Relaxed structures from a DFT study of a regular O atom near the interface of amorphous Al2O3 on bixbyite In2O3(001)

They can include metastable forms and reference structures, such as a clean host or a free molecule. Learned potentials proposed many of the starting structures, and made any amorphous part.

A reaction's end (Al44HIn48O138, charge +1), relaxed in r2SCAN:
231
Lattice="10.1571 0 0 0 10.1571 0 0 0 26.5713" pbc="T T T"
O 6.495 4.04 0.11
O 1.964 4.522 0.265
O 3.881 9.478 0.337
In 2.679 7.776 0.94
In 7.877 2.7 1.104
In 0.084 4.967 1.071
In 7.6 7.761 1.13
In 0.212 9.838 1.052
In 5.292 0.579 1.236
In 2.705 2.791 1.226
In 5.346 5.438 1.246
O 9.315 1.247 2.084
O 1.198 6.443 2.129
O 6.309 9.103 2.125
O 4.202 4.039 2.221
O 4.005 6.798 2.326
O 1.718 9.175 2.4
O 3.663 1.343 2.537
O 8.739 4.139 2.473
O 6.79 6.345 2.516
O 9.072 8.666 2.457
O 6.505 1.749 2.614
O 1.37 3.637 2.674
In 7.825 0.127 3.309
In 2.654 5.251 3.299
In 0.477 7.767 3.634
In 9.973 2.679 3.669
In 5.515 7.766 3.655
In 4.916 2.683 3.75
In 2.66 0.16 3.976
In 7.787 5.229 4.047
O 4.002 8.732 4.748
O 1.344 1.706 4.823
O 6.438 3.682 4.826
O 9.103 6.815 4.791
O 6.788 9.199 4.846
O 8.736 1.273 4.862
O 3.653 4.146 4.899
O 1.727 6.359 4.868
O 6.315 6.443 5.23
O 1.245 9.114 5.198
O 4.098 1.343 5.271
O 9.2 4.033 5.254
In 0.148 0.498 6.206
In 2.682 2.711 6.207
In 7.77 2.696 6.218
In 5.215 4.903 6.227
In 0.154 5.59 6.199
In 2.668 7.782 6.193
In 7.751 7.784 6.193
In 5.228 9.974 6.19
O 6.329 1.366 7.196
O 1.261 4.054 7.193
O 4.094 6.444 7.184
O 9.178 9.126 7.169
O 8.728 6.362 7.542
O 3.639 9.212 7.531
O 1.711 1.289 7.572
O 9.104 1.73 7.638
O 6.789 4.122 7.561
O 1.336 6.823 7.634
O 6.41 8.758 7.617
O 4.017 3.667 7.674
In 7.746 0.172 8.395
In 2.675 5.251 8.41
In 0.489 2.711 8.736
In 4.856 7.803 8.72
In 9.946 7.788 8.731
In 5.566 2.711 8.773
In 2.68 0.173 9.081
In 7.771 5.241 9.072
O 6.413 6.83 9.81
O 4.017 1.736 9.937
O 9.11 3.66 9.869
O 3.622 6.399 9.945
O 1.325 8.766 9.868
O 8.717 9.219 9.927
O 6.787 1.281 9.974
O 1.702 4.141 9.97
O 1.245 1.37 10.337
O 6.37 4.063 10.326
O 9.188 6.438 10.315
O 4.088 9.158 10.311
In 5.242 5.646 11.232
In 7.73 7.786 11.243
In 5.194 0.521 11.321
In 2.651 2.689 11.305
In 7.787 2.708 11.282
In 0.128 4.887 11.28
In 2.671 7.832 11.275
In 0.125 9.995 11.271
O 4.106 4.082 12.1
O 6.296 9.129 12.231
O 1.21 6.446 12.326
O 9.192 1.371 12.363
O 8.75 4.123 12.647
O 6.79 6.377 12.595
O 9.104 8.754 12.62
O 1.677 9.203 12.649
O 6.441 1.785 12.722
O 1.357 3.66 12.741
O 4.018 6.89 12.667
O 3.637 1.342 12.848
In 7.738 0.088 13.393
In 2.708 5.304 13.354
In 4.926 2.877 13.678
In 0.394 7.742 13.803
In 10.003 2.737 13.902
In 5.52 7.753 13.898
In 7.862 5.33 14.141
In 2.545 0.087 14.255
O 3.799 4.25 14.775
O 8.852 7.039 14.85
O 6.899 9.07 14.934
O 6.676 3.58 15.05
O 4.139 9.038 14.954
O 1.046 1.406 15.083
O 8.653 1.11 15.174
O 6.08 6.155 15.246
O 2.104 6.278 15.223
O 9.269 4.106 15.366
O 1.097 8.903 15.438
O 5.637 1.425 15.512
Al 7.342 2.087 15.795
H 5.09 2.075 16.008
Al 7.945 8.117 15.957
Al 10.138 0.153 16.102
Al 4.691 10.154 16.171
O 3.299 1.09 16.326
Al 6.019 4.756 16.262
Al 3.021 4.905 16.252
O 1.571 3.845 16.378
Al 1.886 2.075 16.749
Al 0.025 4.745 16.726
Al 1.653 7.277 16.665
O 9.117 9.063 16.927
O 4.632 3.986 17.072
O 0.091 6.48 17.169
O 7.449 4.856 17.393
O 7.044 7.588 17.36
O 0.601 1.069 17.539
O 7.324 2.054 17.551
O 2.851 6.085 17.611
O 5.568 9.846 17.614
O 1.454 8.477 18.015
O 9.757 3.927 18.324
Al 7.999 3.455 18.443
Al 7.597 6.307 18.4
Al 9.853 8.133 18.369
O 2.429 2.782 18.455
Al 4.155 3.184 18.572
Al 5.85 8.259 18.619
Al 6.513 0.792 18.729
O 4.123 7.967 18.964
Al 0.746 0.7 19.286
O 4.998 1.786 19.354
Al 1.087 3.587 19.37
Al 3.328 6.196 19.393
O 6.217 6.581 19.404
O 8.906 6.94 19.444
Al 2.587 8.703 19.355
O 4.288 4.561 19.638
O 6.819 9.388 19.615
O 9.736 9.527 19.611
O 2.45 0.26 19.749
O 6.921 3.904 19.725
O 7.71 1.441 20.023
O 0.297 2.19 20.175
O 1.886 4.883 20.241
O 2.089 7.315 20.296
Al 5.945 5.312 20.606
Al 8.237 9.826 20.674
Al 3.935 1.004 20.771
Al 6.5 2.563 20.925
O 4.287 6.257 21.207
Al 8.574 6.776 21.261
Al 3.7 4.241 21.42
O 3.105 2.478 21.491
Al 9.283 2.268 21.588
Al 1.665 6.165 21.65
O 5.543 1.221 21.724
O 7.315 5.67 21.735
O 5.452 3.939 21.784
O 7.908 8.363 21.801
O 3.741 9.492 21.758
O 9.177 0.535 22.016
O 10.057 6.107 22.003
O 7.771 2.946 22.104
Al 3.998 7.715 22.194
O 0.165 3.392 22.51
O 2.505 4.676 22.685
Al 1.845 2.857 22.819
O 1.5 0.973 22.929
O 2.406 7.356 22.859
Al 6.947 4.233 23.092
Al 2.94 10.149 23.195
Al 6.953 8.291 23.347
Al 0.017 0.075 23.401
Al 9.961 4.954 23.412
Al 5.739 1.185 23.475
O 5.228 7.742 23.483
O 0.115 8.569 23.946
O 6.912 10.023 23.972
O 4.115 0.922 24.11
O 6.171 2.732 24.155
O 8.437 4.664 24.173
O 6.128 5.394 24.163
O 7.957 7.368 24.435
Al 1.761 7.709 24.54
O 1.678 3.151 24.598
O 0.865 5.874 24.559
O 2.497 9.358 24.653
O 9.504 1.062 24.774
Al 4.839 6.364 24.887
Al 2.339 4.876 25.153
O 4.12 4.592 25.305
Al 7.492 5.788 25.269
Al 7.936 0.36 25.369
O 3.143 6.817 25.442
Al 9.454 7.772 25.391
Al 0.48 2.258 25.57
Al 5.28 3.276 25.57
Al 3.236 0.48 25.743
O 6.027 6.742 26.284
O 0.884 8.076 26.317
O 8.617 9.153 26.299
O 4.23 2.014 26.423
O 1.602 1.175 26.523
O 6.95 1.182 26.507
O 8.797 6.342 26.543
O 9.599 3.232 26.551

A reaction's end (Al44HIn48O138, charge +1), relaxed in r2SCAN:
231
Lattice="10.1571 0 0 0 10.1571 0 0 0 26.5713" pbc="T T T"
O 6.491 4.046 0.112
O 1.963 4.529 0.272
O 3.878 9.487 0.335
In 2.678 7.783 0.944
In 7.875 2.706 1.107
In 0.081 4.973 1.074
In 7.6 7.767 1.134
In 0.212 9.844 1.056
In 5.291 0.582 1.238
In 2.704 2.794 1.231
In 5.346 5.443 1.25
O 9.313 1.252 2.084
O 1.199 6.447 2.131
O 6.306 9.106 2.129
O 4.203 4.04 2.223
O 4.005 6.801 2.328
O 1.718 9.178 2.403
O 3.663 1.343 2.539
O 8.74 4.142 2.474
O 6.793 6.346 2.517
O 9.073 8.669 2.459
O 6.505 1.749 2.615
O 1.371 3.639 2.678
In 7.824 0.128 3.312
In 2.656 5.25 3.302
In 0.478 7.767 3.638
In 9.977 2.675 3.671
In 5.519 7.763 3.659
In 4.917 2.68 3.753
In 2.665 0.155 3.98
In 7.789 5.225 4.049
O 1.348 1.7 4.826
O 6.444 3.675 4.824
O 9.107 6.81 4.793
O 4.005 8.725 4.754
O 6.794 9.192 4.849
O 8.743 1.266 4.864
O 3.655 4.138 4.901
O 1.73 6.355 4.872
O 6.319 6.437 5.231
O 1.252 9.107 5.203
O 4.103 1.333 5.273
O 9.205 4.027 5.253
In 0.154 0.49 6.211
In 2.686 2.7 6.21
In 7.778 2.687 6.218
In 5.221 4.892 6.227
In 0.16 5.581 6.202
In 2.673 7.773 6.2
In 7.757 7.775 6.196
In 5.232 9.961 6.196
O 6.342 1.349 7.187
O 1.264 4.041 7.196
O 4.099 6.431 7.183
O 9.187 9.113 7.178
O 8.734 6.353 7.544
O 3.648 9.196 7.543
O 1.722 1.272 7.578
O 9.114 1.717 7.64
O 6.795 4.11 7.554
O 1.34 6.812 7.64
O 6.417 8.742 7.622
O 4.023 3.65 7.672
In 7.76 0.152 8.398
In 2.678 5.231 8.408
In 0.503 2.69 8.745
In 4.868 7.782 8.728
In 9.953 7.776 8.741
In 5.569 2.679 8.759
In 2.691 0.157 9.092
In 7.775 5.229 9.067
O 6.417 6.809 9.828
O 4.027 1.711 9.938
O 9.117 3.649 9.859
O 3.626 6.372 9.935
O 1.333 8.75 9.885
O 8.73 9.203 9.947
O 6.79 1.247 9.96
O 1.719 4.114 9.978
O 1.26 1.347 10.349
O 6.373 4.034 10.294
O 9.194 6.423 10.32
O 4.106 9.131 10.329
In 5.227 5.568 11.21
In 5.202 0.504 11.335
In 2.673 2.658 11.328
In 7.788 2.689 11.261
In 0.138 4.864 11.276
In 2.671 7.807 11.276
In 7.747 7.769 11.256
In 0.147 9.978 11.302
O 4.134 4.011 12.151
O 1.216 6.42 12.323
O 6.308 9.1 12.291
O 9.204 1.364 12.356
O 8.752 4.101 12.628
O 6.794 6.325 12.574
O 4.003 6.812 12.623
O 6.443 1.779 12.667
O 1.356 3.632 12.745
O 9.105 8.758 12.661
O 1.711 9.181 12.689
O 3.636 1.295 12.863
In 7.735 0.119 13.394
In 2.701 5.253 13.357
In 4.919 2.772 13.804
In 5.51 7.623 13.809
In 0.445 7.734 13.815
In 9.987 2.726 13.9
In 7.868 5.292 14.129
In 2.618 0.065 14.326
O 3.812 4.286 14.804
O 8.874 7.018 14.812
O 4.222 8.972 14.907
O 6.89 8.997 15.016
O 1.022 1.405 15.094
O 6.658 3.59 15.052
O 8.621 1.105 15.173
O 2.095 6.33 15.213
O 5.72 1.28 15.297
O 9.275 4.136 15.34
O 6.124 6.173 15.255
O 1.13 8.923 15.467
Al 7.234 2.05 15.768
Al 5.467 9.791 15.81
Al 8.013 8.023 15.981
Al 10.127 0.171 16.096
O 3.258 1.341 16.185
H 4.173 1.648 16.233
Al 6 4.756 16.258
Al 3.015 4.958 16.263
O 1.533 3.93 16.37
Al 1.79 2.186 16.738
Al 10.136 4.794 16.72
Al 1.643 7.322 16.671
O 9.122 9.065 16.912
O 4.597 4.082 17.11
O 0.056 6.528 17.166
O 7.442 4.859 17.387
O 7.076 7.575 17.384
O 0.59 1.093 17.538
O 7.276 2.061 17.529
O 5.632 9.822 17.53
O 2.817 6.136 17.62
O 1.431 8.503 18.04
O 9.729 3.943 18.312
O 2.393 2.83 18.44
Al 7.97 3.442 18.43
Al 7.591 6.285 18.431
Al 9.837 8.15 18.384
Al 4.127 3.22 18.573
Al 5.849 8.265 18.622
Al 6.472 0.807 18.694
O 4.123 7.995 18.97
Al 0.728 0.72 19.286
O 4.953 1.786 19.318
Al 1.055 3.624 19.37
Al 3.306 6.22 19.401
O 6.203 6.594 19.412
Al 2.589 8.732 19.356
O 8.9 6.948 19.463
O 6.764 9.421 19.63
O 9.699 9.556 19.604
O 6.899 3.928 19.715
O 4.254 4.576 19.664
O 2.431 0.287 19.753
O 7.684 1.469 19.991
O 0.281 2.215 20.174
O 1.84 4.929 20.23
O 2.096 7.352 20.315
Al 5.931 5.336 20.62
Al 8.202 9.857 20.666
Al 3.925 1.024 20.764
Al 6.503 2.586 20.919
O 4.287 6.275 21.221
Al 8.567 6.799 21.276
Al 3.705 4.256 21.441
O 3.099 2.498 21.495
Al 9.288 2.292 21.597
O 5.537 1.248 21.712
O 7.309 5.688 21.739
Al 1.653 6.188 21.653
O 5.453 3.956 21.792
O 7.891 8.388 21.799
O 3.733 9.515 21.758
O 9.158 0.558 22.01
O 10.048 6.134 22.02
O 7.771 2.968 22.096
Al 3.988 7.737 22.197
O 0.162 3.415 22.517
O 2.494 4.694 22.679
Al 1.84 2.876 22.822
O 1.485 0.99 22.925
O 2.4 7.371 22.868
Al 6.944 4.249 23.095
Al 2.928 0.013 23.193
Al 6.941 8.309 23.348
Al 0.001 0.09 23.395
Al 9.958 4.974 23.421
Al 5.73 1.204 23.466
O 5.217 7.761 23.489
O 0.108 8.587 23.946
O 6.902 10.042 23.97
O 4.106 0.945 24.104
O 6.168 2.747 24.152
O 8.431 4.68 24.176
O 6.124 5.411 24.163
O 7.95 7.386 24.434
Al 1.757 7.726 24.547
O 1.676 3.164 24.601
O 0.863 5.887 24.569
O 2.494 9.375 24.651
O 9.495 1.077 24.77
Al 4.834 6.379 24.89
Al 2.335 4.889 25.164
O 4.116 4.603 25.304
Al 7.486 5.806 25.269
Al 7.928 0.373 25.368
Al 9.447 7.79 25.392
O 3.138 6.829 25.45
Al 0.477 2.267 25.57
Al 5.276 3.285 25.571
Al 3.235 0.492 25.743
O 6.024 6.751 26.287
O 0.88 8.091 26.318
O 8.611 9.167 26.3
O 4.227 2.022 26.424
O 1.598 1.185 26.524
O 6.942 1.194 26.507
O 8.795 6.355 26.541
O 9.595 3.241 26.55

A reaction's end (Al44HIn48O138, charge +1), relaxed in r2SCAN:
231
Lattice="10.1571 0 0 0 10.1571 0 0 0 26.5713" pbc="T T T"
O 6.508 4.032 0.11
O 1.97 4.519 0.255
O 3.886 9.463 0.337
In 2.68 7.765 0.942
In 7.881 2.692 1.111
In 0.093 4.957 1.07
In 7.607 7.752 1.133
In 0.216 9.829 1.057
In 5.292 0.569 1.242
In 2.71 2.789 1.222
In 5.351 5.429 1.246
O 9.318 1.241 2.083
O 1.201 6.441 2.127
O 6.314 9.096 2.121
O 4.205 4.032 2.216
O 4.009 6.791 2.322
O 1.723 9.168 2.399
O 3.662 1.34 2.532
O 8.741 4.138 2.47
O 6.792 6.341 2.512
O 9.076 8.662 2.455
O 6.505 1.743 2.614
O 1.371 3.638 2.665
In 7.828 0.126 3.311
In 2.655 5.25 3.3
In 0.481 7.766 3.636
In 9.973 2.683 3.667
In 5.513 7.767 3.652
In 4.916 2.682 3.75
In 2.656 0.164 3.975
In 7.79 5.232 4.044
O 3.998 8.734 4.742
O 1.343 1.713 4.819
O 6.437 3.692 4.814
O 9.1 6.821 4.789
O 6.783 9.204 4.84
O 8.736 1.281 4.857
O 3.652 4.15 4.891
O 1.728 6.365 4.868
O 9.203 4.042 5.248
O 6.312 6.451 5.222
O 1.241 9.122 5.195
O 4.089 1.347 5.265
In 0.147 0.511 6.206
In 2.675 2.72 6.204
In 7.77 2.71 6.21
In 5.211 4.915 6.218
In 0.15 5.6 6.202
In 2.663 7.793 6.196
In 7.745 7.793 6.188
In 5.219 9.977 6.186
O 6.324 1.378 7.164
O 1.258 4.066 7.189
O 4.092 6.458 7.186
O 9.17 9.138 7.156
O 6.788 4.139 7.545
O 8.721 6.378 7.54
O 3.629 9.226 7.528
O 1.704 1.303 7.571
O 9.103 1.747 7.633
O 1.328 6.836 7.632
O 6.401 8.764 7.611
O 4.01 3.683 7.655
In 7.738 0.186 8.372
In 2.674 5.266 8.405
In 0.487 2.731 8.74
In 5.555 2.722 8.744
In 4.846 7.817 8.728
In 9.937 7.81 8.727
In 2.666 0.189 9.085
In 7.752 5.269 9.067
O 6.394 6.845 9.825
O 6.771 1.297 9.928
O 4 1.766 9.917
O 9.107 3.698 9.857
O 1.31 8.782 9.86
O 8.703 9.246 9.913
O 1.705 4.17 9.964
O 3.615 6.403 9.96
O 1.237 1.403 10.348
O 6.342 4.088 10.289
O 9.176 6.476 10.317
O 4.073 9.171 10.301
In 7.758 2.736 11.231
In 7.694 7.829 11.237
In 5.175 0.553 11.298
In 2.672 2.735 11.316
In 0.132 4.941 11.269
In 5.228 5.633 11.263
In 2.66 7.835 11.276
In 0.104 10.028 11.26
O 4.136 4.078 12.201
O 6.246 9.157 12.235
O 9.153 1.397 12.375
O 1.194 6.478 12.406
O 6.432 1.83 12.628
O 8.697 4.177 12.598
O 6.775 6.419 12.605
O 9.046 8.811 12.597
O 1.683 9.218 12.598
O 1.319 3.716 12.697
O 3.996 6.887 12.693
O 3.625 1.337 12.812
In 7.651 0.141 13.41
In 2.709 5.31 13.403
In 4.943 2.751 13.829
In 9.886 2.815 13.819
In 0.338 7.866 13.782
In 5.492 7.776 13.909
In 7.846 5.357 14.122
In 2.565 0.096 14.216
H 2.064 2.658 14.592
O 3.552 4 14.806
O 1.434 1.95 14.859
O 8.93 6.994 14.897
O 6.992 8.969 14.893
O 4.137 9.066 14.967
O 6.709 3.579 15.08
O 5.805 1.231 15.202
O 8.746 1.198 15.237
O 6.042 6.111 15.238
O 0.848 9.392 15.167
O 9.322 4.183 15.322
O 2.269 6.307 15.364
Al 7.243 2.015 15.784
Al 7.955 8.029 15.965
Al 4.768 0.125 16.093
Al 9.922 0.147 16.203
O 3.328 1.12 16.332
Al 6.09 4.739 16.298
Al 3.088 4.846 16.317
O 1.572 3.898 16.567
Al 1.968 2.115 16.815
Al 10.137 4.704 16.773
Al 1.766 7.021 16.907
O 9.079 8.982 16.998
O 4.66 4.055 17.097
O 0.121 6.423 17.262
O 7.512 4.829 17.422
O 7.023 7.512 17.352
O 0.613 1.096 17.466
O 7.297 2.028 17.545
O 5.593 9.849 17.568
O 2.921 5.968 17.764
O 1.491 8.443 17.948
O 9.748 3.878 18.374
Al 7.591 6.275 18.443
Al 9.883 8.079 18.39
O 2.483 2.737 18.52
Al 8.001 3.39 18.476
Al 4.211 3.18 18.58
Al 5.859 8.26 18.579
Al 6.51 0.774 18.708
O 4.147 7.971 18.976
Al 0.774 0.704 19.256
Al 2.6 8.685 19.335
O 5.021 1.766 19.369
Al 1.116 3.577 19.39
O 6.199 6.556 19.419
Al 3.437 6.199 19.484
O 8.903 6.931 19.468
O 6.847 9.371 19.584
O 9.782 9.515 19.585
O 2.461 0.237 19.721
O 6.91 3.881 19.732
O 4.316 4.523 19.695
O 7.734 1.437 19.996
O 0.327 2.162 20.176
O 1.907 4.834 20.316
O 2.092 7.291 20.273
Al 5.959 5.282 20.631
Al 8.258 9.811 20.653
Al 3.952 0.981 20.772
Al 6.513 2.535 20.931
O 4.303 6.265 21.222
Al 8.583 6.764 21.284
O 3.119 2.436 21.522
Al 3.706 4.189 21.453
Al 9.307 2.251 21.59
O 5.566 1.19 21.728
O 7.331 5.648 21.742
Al 1.675 6.148 21.657
O 5.467 3.916 21.817
O 7.915 8.356 21.796
O 3.738 9.486 21.759
O 9.187 0.515 22.002
O 10.068 6.095 22.011
O 7.79 2.924 22.101
Al 4.009 7.719 22.216
O 0.182 3.382 22.508
O 2.544 4.65 22.738
Al 1.853 2.835 22.842
O 1.494 0.961 22.937
O 2.411 7.344 22.852
Al 6.957 4.202 23.107
Al 2.939 10.149 23.196
Al 0.013 0.059 23.402
Al 9.968 4.938 23.419
Al 6.966 8.282 23.351
Al 5.747 1.167 23.482
O 5.242 7.736 23.49
O 0.121 8.555 23.943
O 6.922 10.009 23.978
O 4.119 0.916 24.109
O 6.187 2.712 24.164
O 8.445 4.642 24.179
O 6.139 5.38 24.162
O 7.97 7.348 24.428
Al 1.768 7.695 24.54
O 1.679 3.129 24.612
O 0.872 5.862 24.556
O 2.51 9.342 24.647
O 9.503 1.05 24.771
Al 4.85 6.345 24.893
Al 2.354 4.861 25.139
O 4.136 4.576 25.321
Al 7.499 5.772 25.274
Al 7.939 0.349 25.377
O 3.152 6.799 25.428
Al 9.462 7.758 25.392
Al 0.48 2.239 25.578
Al 5.293 3.257 25.58
Al 3.24 0.465 25.747
O 6.038 6.731 26.282
O 0.894 8.063 26.311
O 8.624 9.14 26.297
O 4.234 1.999 26.424
O 1.604 1.156 26.524
O 6.951 1.173 26.51
O 8.805 6.332 26.542
O 9.602 3.219 26.553

A reaction's end (Al44HIn48O138, charge +1), relaxed in HSE06:
231
Lattice="10.1571 0 0 0 10.1571 0 0 0 26.5713" pbc="T T T"
O 6.445 4.006 0.164
O 1.947 4.501 0.269
O 3.869 9.499 0.352
In 2.679 7.791 0.953
In 7.867 2.698 1.117
In 0.081 4.96 1.085
In 7.611 7.768 1.147
In 0.21 9.849 1.074
In 5.291 0.58 1.243
In 2.709 2.793 1.244
In 5.355 5.443 1.269
O 9.309 1.25 2.1
O 1.194 6.437 2.139
O 6.311 9.101 2.132
O 4.193 4.051 2.24
O 4.005 6.801 2.329
O 1.713 9.176 2.414
O 8.74 4.137 2.481
O 6.797 6.351 2.526
O 9.075 8.673 2.473
O 3.664 1.345 2.551
O 6.497 1.736 2.626
O 1.372 3.634 2.688
In 7.822 0.13 3.322
In 2.652 5.247 3.31
In 0.48 7.762 3.643
In 9.979 2.674 3.679
In 5.522 7.766 3.664
In 4.915 2.682 3.759
In 2.667 0.155 3.988
In 7.792 5.224 4.056
O 1.349 1.696 4.835
O 6.443 3.677 4.827
O 9.11 6.806 4.8
O 4.01 8.727 4.759
O 8.747 1.269 4.868
O 3.658 4.135 4.911
O 1.73 6.356 4.875
O 6.793 9.19 4.854
O 6.323 6.436 5.232
O 1.256 9.107 5.206
O 4.104 1.332 5.278
O 9.204 4.03 5.257
In 0.157 0.49 6.214
In 2.689 2.699 6.216
In 7.779 2.689 6.221
In 5.221 4.894 6.229
In 0.161 5.581 6.206
In 2.675 7.773 6.202
In 7.758 7.776 6.198
In 5.234 9.963 6.199
O 6.347 1.35 7.189
O 1.269 4.043 7.2
O 4.098 6.431 7.186
O 9.186 9.115 7.178
O 8.737 6.358 7.547
O 3.651 9.194 7.546
O 1.721 1.276 7.583
O 9.117 1.717 7.639
O 6.795 4.111 7.554
O 1.34 6.811 7.638
O 6.417 8.747 7.62
O 4.026 3.654 7.674
In 7.761 0.156 8.396
In 2.679 5.233 8.408
In 0.503 2.693 8.745
In 4.868 7.783 8.726
In 9.956 7.778 8.739
In 5.572 2.683 8.758
In 2.693 0.158 9.093
In 7.776 5.232 9.066
O 6.416 6.81 9.826
O 4.03 1.71 9.939
O 9.119 3.655 9.859
O 3.63 6.378 9.933
O 1.334 8.754 9.885
O 8.734 9.203 9.939
O 6.793 1.257 9.955
O 1.715 4.117 9.975
O 1.265 1.351 10.347
O 6.375 4.04 10.289
O 9.194 6.425 10.316
O 4.104 9.136 10.326
In 5.228 5.571 11.207
In 7.747 7.773 11.247
In 5.206 0.507 11.327
In 2.676 2.665 11.323
In 7.787 2.697 11.258
In 0.14 4.87 11.274
In 2.675 7.811 11.274
In 0.147 9.985 11.293
O 4.133 4.017 12.15
O 1.22 6.423 12.333
O 6.317 9.109 12.282
O 9.2 1.37 12.351
O 8.755 4.107 12.621
O 6.793 6.334 12.566
O 4.005 6.813 12.62
O 9.103 8.771 12.645
O 6.44 1.78 12.658
O 1.357 3.639 12.737
O 1.708 9.185 12.681
O 3.636 1.301 12.859
In 7.737 0.125 13.387
In 2.706 5.255 13.361
In 4.917 2.768 13.797
In 5.516 7.625 13.801
In 0.433 7.749 13.798
In 9.992 2.729 13.889
In 7.87 5.293 14.121
In 2.62 0.059 14.316
O 3.812 4.277 14.8
O 8.873 7.022 14.791
O 4.237 8.984 14.885
O 6.659 3.585 15.049
O 6.894 8.994 15.008
O 1.013 1.399 15.082
O 8.612 1.101 15.166
O 6.135 6.165 15.239
O 2.11 6.314 15.224
O 5.716 1.283 15.301
O 9.279 4.134 15.324
O 1.128 8.915 15.449
Al 7.232 2.047 15.769
Al 5.476 9.79 15.805
Al 8.015 8.015 15.972
Al 10.133 0.163 16.086
O 3.249 1.332 16.164
H 4.164 1.632 16.207
Al 5.998 4.752 16.247
Al 3.013 4.948 16.264
O 1.531 3.918 16.368
Al 1.789 2.176 16.729
Al 10.133 4.782 16.711
Al 1.634 7.295 16.675
O 9.127 9.056 16.899
O 4.596 4.085 17.108
O 0.044 6.514 17.151
O 7.436 4.859 17.385
O 7.079 7.573 17.379
O 0.6 1.079 17.529
O 7.277 2.059 17.532
O 5.637 9.82 17.526
O 2.808 6.12 17.627
O 1.426 8.482 18.037
O 9.726 3.937 18.303
O 2.395 2.822 18.432
Al 7.964 3.446 18.424
Al 7.592 6.285 18.428
Al 9.83 8.153 18.376
Al 4.127 3.219 18.571
Al 5.851 8.265 18.619
Al 6.469 0.808 18.698
O 4.125 7.987 18.963
Al 0.731 0.717 19.279
O 4.95 1.785 19.321
Al 2.589 8.721 19.349
Al 1.056 3.62 19.359
Al 3.302 6.211 19.403
O 6.208 6.593 19.41
O 8.899 6.951 19.458
O 6.766 9.422 19.624
O 9.697 9.558 19.594
O 6.904 3.924 19.718
O 4.258 4.573 19.662
O 2.43 0.274 19.751
O 7.679 1.464 20.002
O 0.278 2.213 20.162
O 1.843 4.928 20.215
O 2.107 7.349 20.32
Al 5.931 5.335 20.619
Al 8.205 9.856 20.662
Al 3.92 1.024 20.769
Al 6.498 2.588 20.924
O 4.284 6.27 21.218
Al 8.567 6.799 21.272
Al 3.703 4.254 21.432
O 3.094 2.497 21.494
Al 9.279 2.287 21.587
O 5.527 1.255 21.718
O 7.31 5.688 21.735
Al 1.66 6.182 21.652
O 5.452 3.959 21.792
O 7.89 8.389 21.796
O 3.731 9.518 21.767
O 9.168 0.555 22.006
O 10.053 6.135 22.012
O 7.766 2.963 22.102
Al 3.984 7.734 22.195
O 0.154 3.413 22.502
O 2.483 4.689 22.66
Al 1.829 2.877 22.814
O 1.489 0.993 22.935
O 2.404 7.365 22.873
Al 6.948 4.253 23.098
Al 2.933 0.017 23.202
Al 6.937 8.323 23.344
Al 0.004 0.097 23.4
Al 9.971 4.975 23.413
Al 5.726 1.215 23.471
O 5.221 7.755 23.481
O 0.119 8.597 23.958
O 6.9 10.052 23.972
O 4.106 0.948 24.114
O 6.164 2.754 24.163
O 8.44 4.705 24.168
O 6.133 5.413 24.174
O 7.954 7.421 24.437
O 1.652 3.173 24.591
O 0.875 5.888 24.563
Al 1.766 7.725 24.553
O 2.504 9.374 24.656
O 9.492 1.08 24.774
Al 4.834 6.368 24.9
Al 2.326 4.883 25.17
Al 7.5 5.848 25.248
O 4.106 4.602 25.285
Al 7.928 0.374 25.373
Al 9.456 7.812 25.402
O 3.144 6.831 25.469
Al 0.472 2.274 25.578
Al 5.263 3.285 25.58
Al 3.229 0.496 25.752
O 6.031 6.734 26.294
O 0.887 8.1 26.329
O 8.619 9.178 26.317
O 4.215 2.022 26.433
O 1.59 1.191 26.532
O 6.944 1.182 26.521
O 8.797 6.371 26.538
O 9.582 3.238 26.562
